Relaxed structures: P63mc GaN(10-10) on Pna21 ZnSiN2(100)

2 cells of GaN(10-10) on 1 of ZnSiN2(100), with [0001] along [001]; the film is strained by −1.9% and −3.2% in the plane and +1.7% along its normal. The learned potential PET-MAD placed the film on the substrate, for up to three pairs of terminations. DFT then relaxed up to 6 Å on each side of the interface, with the rest of the substrate held and the rest of the film rigid, and the same atoms of each slab alone.

The interface (28 Ga, 56 N, 14 Si and 14 Zn atoms), relaxed in r2SCAN+rVV10:
112
Lattice="5.0186 0 0 0 6.2443 0 0 0 50.4" pbc="T T F"
N 0.488 5.348 7.096
Zn 2.351 5.465 7.331
N 0.771 2.506 7.406
Si 2.385 2.41 7.655
Zn 5.017 0.754 7.924
N 3.296 3.793 7.873
Si 0.037 3.984 7.948
N 3.017 0.945 8.216
N 0.461 4.049 9.7
Si 2.495 0.767 9.916
Zn 2.489 3.928 9.899
N 0.776 0.621 9.981
Si 0.016 5.458 10.627
N 3.289 5.623 10.553
Zn 0.011 2.342 10.678
N 2.993 2.179 10.814
N 0.476 5.296 12.309
Zn 2.51 5.467 12.436
Si 2.506 2.341 12.492
N 0.771 2.505 12.581
N 3.28 3.739 13.163
Zn 0 0.777 13.309
Si 5.015 3.903 13.252
N 2.985 0.948 13.435
N 0.476 4.071 14.923
Si 2.506 0.781 15.107
Zn 2.51 3.899 15.05
N 0.771 0.617 15.195
N 3.28 5.627 15.778
Zn 0 2.345 15.923
Si 5.015 5.463 15.866
N 2.985 2.174 16.05
N 0.476 5.296 17.537
Si 2.506 2.341 17.721
Zn 2.51 5.467 17.665
N 0.771 2.505 17.81
N 3.28 3.739 18.392
Zn 0 0.777 18.537
Si 5.015 3.903 18.481
N 2.985 0.948 18.664
N 0.476 4.069 20.151
Si 2.508 0.788 20.335
Zn 2.501 3.909 20.261
N 0.773 0.61 20.436
N 3.28 5.623 20.995
Zn 5.015 2.342 21.133
Si 5.013 5.453 21.102
N 2.986 2.206 21.256
N 0.458 5.259 22.785
Si 2.492 2.299 22.928
Zn 2.493 5.449 22.859
N 0.76 2.494 23.006
N 3.253 3.717 23.714
Si 0.005 3.863 23.722
Zn 4.985 0.763 23.753
N 2.99 0.892 23.763
N 0.54 3.944 25.413
Ga 2.493 3.897 25.538
N 0.564 0.792 25.642
Ga 2.456 0.807 25.583
N 3.062 2.377 26.539
Ga 4.979 2.354 26.487
N 3.06 5.453 26.489
Ga 4.979 5.487 26.496
N 0.55 2.374 28.334
N 0.55 5.461 28.337
Ga 2.469 5.47 28.338
Ga 2.467 2.362 28.362
N 3.06 0.788 29.297
Ga 4.983 0.796 29.28
N 3.06 3.921 29.311
Ga 4.975 3.917 29.301
N 0.549 0.796 31.131
Ga 2.471 0.793 31.14
N 0.549 3.918 31.131
Ga 2.471 3.916 31.14
N 3.06 2.356 32.1
Ga 4.981 2.357 32.091
N 3.06 5.478 32.1
Ga 4.981 5.479 32.091
N 0.549 2.357 33.933
Ga 2.471 2.354 33.942
N 0.549 5.48 33.933
Ga 2.471 5.477 33.942
N 3.06 0.794 34.902
Ga 4.981 0.796 34.893
N 3.06 3.917 34.902
Ga 4.981 3.918 34.893
N 0.549 0.796 36.735
Ga 2.471 0.793 36.744
N 0.549 3.918 36.735
Ga 2.471 3.916 36.744
N 3.06 2.356 37.705
Ga 4.981 2.357 37.696
N 3.06 5.478 37.705
Ga 4.981 5.479 37.696
N 0.558 2.354 39.533
N 0.558 5.476 39.533
Ga 2.482 2.354 39.556
Ga 2.482 5.476 39.556
Ga 4.963 0.794 40.445
Ga 4.963 3.916 40.445
N 3.052 0.793 40.512
N 3.052 3.915 40.512
N 0.57 0.793 42.329
N 0.57 3.915 42.329
Ga 2.48 0.792 42.429
Ga 2.48 3.914 42.429
Ga 4.812 2.354 43.022
Ga 4.812 5.476 43.022
N 3.032 2.353 43.32
N 3.032 5.475 43.32

The strained slab of P63mc GaN(10-10) alone (28 Ga and 28 N atoms), relaxed in r2SCAN+rVV10:
56
Lattice="5.0186 0 0 0 6.2443 0 0 0 32" pbc="T T F"
N 0.537 0.796 7.102
N 0.537 3.918 7.102
Ga 2.319 0.795 7.379
Ga 2.319 3.918 7.379
Ga 5.001 2.357 7.981
Ga 5.001 5.479 7.981
N 3.09 2.357 8.086
N 3.09 5.479 8.086
N 0.553 2.357 9.908
N 0.553 5.479 9.908
Ga 2.462 2.357 9.969
Ga 2.462 5.479 9.969
N 3.075 0.795 10.885
Ga 4.999 0.796 10.858
N 3.075 3.918 10.885
Ga 4.999 3.918 10.858
N 0.557 0.798 12.714
Ga 2.478 0.795 12.723
N 0.557 3.92 12.714
Ga 2.478 3.917 12.723
N 3.067 2.357 13.683
Ga 4.988 2.358 13.674
N 3.067 5.479 13.683
Ga 4.988 5.481 13.674
N 0.557 2.359 15.516
Ga 2.478 2.356 15.525
N 0.557 5.481 15.516
Ga 2.478 5.478 15.525
N 3.067 0.796 16.485
Ga 4.988 0.797 16.477
N 3.067 3.918 16.485
Ga 4.988 3.92 16.477
N 0.557 0.798 18.318
Ga 2.478 0.795 18.327
N 0.557 3.92 18.318
Ga 2.478 3.917 18.327
N 3.067 2.357 19.288
Ga 4.988 2.358 19.279
N 3.067 5.479 19.288
Ga 4.988 5.481 19.279
N 0.566 2.356 21.116
Ga 2.49 2.356 21.14
N 0.566 5.478 21.116
Ga 2.49 5.478 21.14
Ga 4.971 0.795 22.028
Ga 4.971 3.918 22.028
N 3.06 0.795 22.095
N 3.06 3.917 22.095
N 0.578 0.794 23.912
N 0.578 3.917 23.912
Ga 2.487 0.794 24.012
Ga 2.487 3.916 24.012
Ga 4.819 2.356 24.605
Ga 4.819 5.478 24.605
N 3.04 2.355 24.903
N 3.04 5.477 24.903
